Relaxed structures from a DFT study of an N vacancy near the interface of Si3N4 on Si(001)

They can include metastable forms and reference structures, such as a clean host or a free molecule. Learned potentials proposed many of the starting structures, and made any amorphous part.

A periodic cell (H36N143Si326, charge +1), relaxed in HSE06:
505
Lattice="11.5491 11.5491 0 -11.5491 11.5491 0 0.5542 0.4135 28.1478" pbc="T T T"
Si 6.551 8.947 0.041
H -4.328 14.112 0
N -4.674 15.076 0.047
N 6.866 15.086 0.034
N -0.126 5.014 0.092
Si -4.989 8.93 0.059
N 6.542 10.634 0.124
N -0.144 16.559 0.111
H 0.102 5.987 0.246
N -4.99 10.611 0.187
H 0.096 17.528 0.274
N -7.496 15.472 0.47
N 4.039 15.497 0.468
N -7.406 11.735 0.645
N 4.148 11.775 0.574
Si -1.821 11.99 0.836
Si 9.699 12.002 0.811
Si -1.614 4.551 0.973
Si -1.831 8.463 0.968
Si -1.627 16.099 0.987
Si -1.841 20.016 0.974
Si 2.485 15.01 1.146
Si 2.492 3.462 1.156
Si 2.541 11.52 1.237
Si -5.897 15.341 1.229
Si 5.641 15.35 1.215
Si -9.026 11.508 1.282
Si 2.82 7.721 1.352
Si 5.635 11.412 1.414
Si 2.815 19.268 1.363
Si -5.907 11.389 1.471
Si -6.34 7.82 1.573
Si 5.213 7.829 1.563
Si -1.584 2.367 2.22
Si -1.578 13.914 2.232
Si 2.132 5.657 2.354
Si -1.771 6.382 2.372
Si 2.124 17.202 2.356
Si -1.779 17.934 2.38
Si -5.66 5.797 2.521
Si -1.913 10.19 2.498
Si 9.625 10.202 2.491
Si -5.659 17.351 2.519
Si -9.397 9.625 2.611
Si 2.165 9.639 2.584
Si -5.553 13.458 2.596
Si 5.99 13.464 2.576
Si -9.284 13.359 2.723
Si 2.268 13.354 2.707
Si 5.714 9.679 2.936
Si -5.831 9.651 2.97
Si 0.187 6.05 3.705
Si -3.509 13.704 3.737
Si 8.033 13.708 3.725
Si 0.183 17.6 3.708
Si 0.197 2.15 3.796
Si -3.667 6.044 3.775
Si 0.103 9.877 3.777
Si 0.207 13.7 3.798
Si -3.672 17.596 3.781
Si 0.088 21.426 3.785
Si 3.971 5.766 3.894
Si 3.967 17.313 3.894
Si -3.717 9.839 3.972
Si 7.82 9.848 3.961
Si -7.402 13.476 4.07
Si 4.147 13.476 4.058
Si -7.714 9.726 4.246
Si 3.84 9.734 4.226
Si -3.619 4.074 5.12
Si 0.18 4.108 5.118
Si 0.172 7.92 5.146
Si -3.618 15.624 5.125
Si 0.183 15.658 5.12
Si 0.162 0.224 5.2
Si 7.852 7.885 5.247
Si -3.652 11.814 5.237
Si 0.167 11.772 5.198
Si 7.893 11.819 5.23
Si 0.162 19.469 5.152
Si 3.952 7.697 5.318
Si -3.689 7.875 5.251
Si -7.5 15.473 5.31
Si 4.047 15.47 5.307
Si 3.948 19.236 5.329
Si -7.542 11.668 5.507
Si 4.007 11.67 5.498
Si -1.722 4.055 6.522
Si -1.72 15.605 6.523
Si 2.064 4.03 6.566
Si -5.617 7.832 6.603
Si 2.026 7.844 6.613
Si 5.93 7.838 6.601
Si -1.733 7.851 6.559
Si -1.736 11.725 6.606
Si 9.807 11.728 6.605
Si -5.527 15.579 6.566
Si 2.065 15.58 6.568
Si 6.021 15.577 6.562
Si -1.743 19.404 6.56
Si 2.019 19.391 6.619
Si -5.534 11.732 6.693
Si 6.013 11.735 6.688
Si -9.537 11.752 6.692
Si 2.015 11.752 6.69
Si -1.738 2.149 7.921
Si -1.734 5.944 7.941
Si -1.735 13.697 7.92
Si -1.737 17.495 7.941
Si 2.039 2.153 7.989
Si -5.58 5.927 7.962
Si 2.058 5.93 7.959
Si 5.969 5.931 7.961
Si -9.48 9.766 7.974
Si -5.574 9.75 7.976
Si -1.738 9.763 7.953
Si 2.072 9.766 7.972
Si 5.973 9.755 7.975
Si 9.806 9.767 7.953
Si -5.571 13.695 7.984
Si 2.041 13.702 7.988
Si 5.977 13.695 7.983
Si 2.055 17.48 7.964
Si 0.137 2.149 9.35
Si -3.661 5.945 9.313
Si 0.168 5.928 9.334
Si 4.011 5.957 9.285
Si -3.661 9.734 9.338
Si 0.174 9.741 9.347
Si 7.885 9.74 9.34
Si -7.529 9.771 9.303
Si 4.02 9.775 9.304
Si -7.541 13.703 9.295
Si -3.638 13.699 9.317
Si 0.14 13.698 9.348
Si 4.009 13.704 9.296
Si 7.909 13.7 9.319
Si -3.662 17.498 9.313
Si 0.164 17.482 9.337
Si 4.01 17.504 9.286
Si 0.169 21.295 9.349
Si -7.531 11.731 10.591
Si -3.654 11.729 10.597
Si 0.175 11.72 10.618
Si 4.019 11.734 10.595
Si 7.891 11.733 10.603
Si 11.716 11.723 10.624
Si -3.668 4.066 10.716
Si 0.168 4.06 10.74
Si 3.999 4.071 10.678
Si -3.674 7.815 10.739
Si 0.186 7.812 10.739
Si 4.017 7.848 10.696
Si 7.873 7.821 10.738
Si -3.668 15.616 10.712
Si 0.171 15.611 10.737
Si 4 15.62 10.681
Si 0.183 19.369 10.742
Si 4.017 19.393 10.697
Si -5.596 11.767 11.913
Si 5.951 11.774 11.921
Si -1.742 11.666 11.951
Si 9.799 11.674 11.963
Si -9.444 11.751 11.951
Si 2.106 11.753 11.955
Si -5.634 15.636 12.037
Si 5.915 15.635 12.042
Si -1.749 4.073 12.087
Si 2.111 4.081 12.092
Si -5.629 7.825 12.095
Si -1.743 7.774 12.095
Si 2.123 7.831 12.118
Si 5.919 7.834 12.095
Si -1.747 15.626 12.08
Si 2.112 15.63 12.093
Si -1.747 19.342 12.098
Si 2.122 19.379 12.118
Si -1.723 13.607 13.24
Si 2.146 2.101 13.342
Si -1.737 9.749 13.333
Si -5.567 9.866 13.269
Si 2.079 9.856 13.328
Si 5.98 9.873 13.276
Si 9.809 13.611 13.26
Si -5.661 13.673 13.298
Si 2.151 13.654 13.348
Si 5.884 13.677 13.312
Si 2.079 21.404 13.326
Si 9.798 9.763 13.352
Si -1.743 5.916 13.589
Si 2.14 5.932 13.597
Si 5.883 5.917 13.55
Si -1.737 17.477 13.576
Si 2.143 17.48 13.597
Si 5.885 17.461 13.559
Si -3.674 13.567 14.487
Si 7.859 13.58 14.522
Si 0.181 2.025 14.585
Si -3.667 9.715 14.647
Si -7.497 10.018 14.565
Si 4.05 10.026 14.57
Si 0.184 13.575 14.585
Si 7.866 9.748 14.675
Si 0.161 9.779 14.707
Si 0.163 21.329 14.708
Si -7.521 13.735 14.771
Si 4.027 13.745 14.787
Si -3.732 5.844 14.917
Si -3.726 17.417 14.892
Si 0.214 5.926 14.984
Si 0.214 17.476 14.979
Si 4.027 5.928 15.105
Si 4.027 17.471 15.108
Si -3.654 11.704 15.859
Si 7.851 11.734 15.914
Si -7.433 8.217 15.968
Si 4.105 8.225 15.973
Si 0.103 11.729 16.01
Si 11.648 11.728 16.012
Si -3.635 15.305 16.011
Si 0.169 3.789 16.09
Si -3.773 7.863 16.142
Si 7.768 7.876 16.142
Si -7.527 11.829 16.115
Si 4.015 11.835 16.125
Si 0.18 15.342 16.09
Si 7.866 15.292 16.079
Si 0.28 7.983 16.244
Si 0.285 19.53 16.239
Si -7.549 15.349 16.544
Si 4 15.358 16.569
H -1.939 9.808 17.141
H 9.616 9.812 17.125
Si -1.751 3.155 17.281
Si -1.811 8.316 17.314
Si -5.466 11.683 17.301
Si -1.856 12.226 17.265
Si 9.689 12.236 17.269
Si -1.741 14.7 17.267
Si -1.81 19.87 17.298
Si 5.899 8.555 17.448
Si 2.336 8.7 17.388
Si 6.034 11.724 17.38
Si -9.553 11.786 17.391
Si 1.992 11.797 17.398
Si 2.351 20.226 17.387
Si -5.641 8.529 17.451
Si -5.325 14.776 17.538
Si 6.172 14.774 17.65
Si 1.807 3.303 17.722
Si 1.817 14.863 17.728
N -5.435 10.141 18.136
N 6.092 10.154 18.154
N -9.438 10.246 18.252
N 2.098 10.258 18.259
N -5.117 13.096 18.329
N 1.63 1.634 18.483
N 2.756 7.466 18.548
N 6.284 13.114 18.46
N 1.629 13.199 18.475
N 2.77 18.985 18.545
N -5.902 7.401 18.748
N 5.635 7.435 18.749
H -4.682 10.104 18.831
N -1.742 3.99 18.876
N 1.324 4.516 18.931
H -5.157 6.721 18.857
H 0.033 7.213 18.91
H 6.828 10.112 18.867
N -1.741 15.553 18.86
N -4.868 15.902 18.851
N 1.341 16.073 18.942
H 0.036 18.749 18.878
H 6.425 6.839 18.961
N 6.655 15.888 18.951
N 3.986 5.143 19.354
Si 4.164 6.871 19.391
Si -1.606 11.146 19.384
Si 9.927 11.155 19.381
N 4.021 16.657 19.438
Si 4.176 18.391 19.41
N -0.419 21.438 19.425
N -0.41 9.877 19.453
Si 1.356 18.883 19.527
Si 1.355 7.359 19.552
Si -1.727 8.714 19.627
Si -3.315 15.667 19.637
Si -1.729 20.268 19.607
Si -3.319 4.068 19.676
Si -0.223 4.24 19.762
Si 1.253 10.154 19.799
Si -0.215 15.799 19.753
Si 1.238 21.688 19.769
Si 0.765 1.365 20.033
Si 0.789 12.92 20.037
Si -6.205 15.873 20
N -2.791 10.085 20.126
N 8.756 10.08 20.113
Si -5.052 13.278 20.052
Si 2.462 4.909 20.223
N -0.871 12.418 20.202
N 10.665 12.413 20.219
Si 6.417 13.253 20.221
Si 5.375 15.859 20.191
N -6.549 14.216 20.267
Si 2.475 16.448 20.26
H -1.484 13.206 20.365
H 10.045 13.19 20.421
N 1.636 20.283 20.546
N 1.656 8.743 20.572
N -3.766 14.236 20.597
N 7.831 14.177 20.624
N 0.51 2.917 20.661
N 5.107 14.266 20.707
N 0.487 14.473 20.652
N 1.755 6.337 20.814
N -9.965 11.527 20.798
N 1.596 11.545 20.804
N 1.73 17.88 20.811
H -7.575 10.152 20.907
H 4 10.268 20.891
N -2.255 7.778 21.01
H 6.144 8.706 21.023
N -2.244 19.326 20.986
N -3.143 5.053 21.089
H -5.419 8.777 21.069
N -3.17 16.635 21.069
N 4.173 7.135 21.18
N 4.143 18.727 21.187
N -0.588 5.063 21.276
N -0.614 16.612 21.262
N -5.631 12.171 21.356
Si -6.993 13.176 21.444
Si 2.602 7.714 21.54
N 5.99 12.127 21.509
N -5.795 16.513 21.549
H -4.976 17.111 21.541
Si 2.559 19.256 21.531
H -5.021 5.793 21.613
Si -3.183 9.25 21.618
Si 8.359 9.234 21.597
N 3.11 4.327 21.744
Si -1.947 6.158 21.698
N 6.634 9.247 21.732
N 5.781 16.664 21.665
Si -1.947 17.719 21.681
N -4.918 9.322 21.768
N 3.088 15.93 21.81
N 3.992 10.411 21.9
N -7.553 10.463 21.875
Si -0.321 15.032 22.037
Si 8.323 15.142 21.996
Si -3.268 15.175 21.983
Si -0.278 3.488 22.053
Si 4.317 5.646 22.16
Si -8.962 11.411 22.238
Si 2.646 11.482 22.235
Si 4.883 13.353 22.161
Si 4.282 17.253 22.211
Si 5.706 10.592 22.298
Si -5.857 10.654 22.318
N -8.392 13.094 22.316
N -1.742 2.773 22.388
N 3.166 13.132 22.366
N -1.804 14.337 22.369
H 0.085 8.691 22.483
H 0.047 20.299 22.479
Si 2.539 3.119 22.828
H -0.579 11.583 22.825
H 11.015 11.587 22.821
Si 2.494 14.664 22.832
N -0.225 7.925 23.068
N 2.427 8.062 23.125
N -0.241 19.516 23.051
N 2.404 19.643 23.114
N 0.864 3.046 23.225
N -2.578 9.564 23.248
N 8.976 9.552 23.228
N 0.806 14.602 23.209
N -2.27 6.429 23.424
N -2.262 17.977 23.412
N -3.598 15.386 23.69
N 8.014 15.36 23.704
Si -1.721 8.093 23.835
N -9.471 10.843 23.812
N 2.057 10.836 23.795
N 10.886 11.538 23.829
N -0.712 11.571 23.834
N 5.436 13.585 23.82
Si -1.731 19.646 23.828
N 4.279 5.891 23.869
Si 1.136 7.385 23.948
N 8.225 12.502 23.872
N -3.417 12.552 23.921
Si -2.479 13.99 23.903
Si 9.117 13.965 23.909
N 4.213 17.5 23.915
Si 1.103 18.983 23.941
N 6.06 10.827 24.007
N -5.591 10.963 24.025
N 1.44 5.74 24.088
N 1.361 17.345 24.105
H -7.101 7.95 24.247
H 4.437 7.954 24.218
Si -2.373 11.12 24.214
Si 9.221 11.085 24.191
N 3.235 3.447 24.323
Si 2.651 9.252 24.317
Si 2.662 20.797 24.326
N 3.068 15.076 24.375
H 0.688 5.23 24.545
Si -3.155 5.328 24.482
Si 6.586 12.437 24.452
H 0.604 16.83 24.542
Si -3.155 16.898 24.48
Si -5.067 12.566 24.581
Si 2.912 5.133 24.727
N 4.292 8.837 24.693
N -7.239 8.864 24.668
Si 0.448 2.739 24.846
Si 0.768 11.55 24.775
Si 0.427 14.305 24.835
Si 2.828 16.75 24.753
Si 0.785 23.1 24.795
N -4.512 6.288 24.89
N -4.495 17.87 24.888
Si 5.524 5.628 25.012
N -1.287 14.102 25.048
Si 5.485 17.187 25.019
N -1.253 2.523 25.07
Si -6.95 14.249 25.121
Si 4.454 14.34 25.07
N 1.4 8.418 25.327
Si -6.001 9.815 25.3
Si 5.555 9.778 25.291
N 1.401 19.997 25.327
N 1.318 1.488 25.54
N 1.272 13.04 25.534
N -1.456 8.408 25.554
N -1.454 19.959 25.551
N -6.255 15.669 25.788
N 5.218 15.689 25.789
N 0.417 4.085 25.898
N -2.763 10.846 25.882
N 8.798 10.836 25.861
N 0.393 15.638 25.908
N -2.425 4.89 26.011
N -2.441 16.45 26.009
N 0.338 10.71 26.146
N 6.57 12.558 26.194
Si -1.25 15.289 26.249
N 0.339 22.272 26.162
Si -1.228 3.734 26.253
N -4.572 8.847 26.275
N 6.976 8.841 26.289
Si 0.109 9.035 26.259
N -4.977 12.535 26.317
N 3.915 13.27 26.308
Si 0.105 20.596 26.267
Si -4.787 7.078 26.438
Si 6.766 7.078 26.45
Si -2.737 9.227 26.358
Si 8.813 9.226 26.361
N -7.606 13.257 26.375
N 2.856 5.265 26.46
N 4.747 10.576 26.528
N 2.808 16.888 26.492
N 5.195 6.495 26.553
N -6.805 10.559 26.572
N 5.185 18.069 26.561
Si 2.299 13.261 26.939
H -7.501 9.99 27.033
H 4.033 10.036 26.994
Si 7.992 11.937 27.041
Si 5.031 12.18 27.004
Si -9.236 13.256 26.971
Si 4.476 5.026 27.069
Si -3.54 11.915 27.107
Si -6.518 12.149 27.094
Si 4.435 16.613 27.073
Si 1.439 4.559 27.16
Si 1.417 16.116 27.168
H -1.276 3.246 27.632
H -1.329 14.786 27.621
Si -2.965 5.088 27.679
N -3.763 6.587 27.682
Si -2.967 16.636 27.686
N -3.77 18.132 27.7
Si 0.447 11.068 27.828
Si 0.438 22.623 27.845
N -2.501 12.86 27.947
N 9.029 12.871 27.907
N 2.065 14.726 27.938
N 2.065 3.173 27.956
N 0.05 9.246 28.023
N -9.521 11.878 28.023
N 2.032 11.881 27.994
N 0.042 20.801 28.029
H -3.165 7.316 28.058
H 2.998 8.312 28.068
N -2.708 8.99 28.063
N 8.834 8.996 28.066
H 7.759 14.533 28.128
H -3.18 18.863 28.083
H 2.993 19.874 28.081
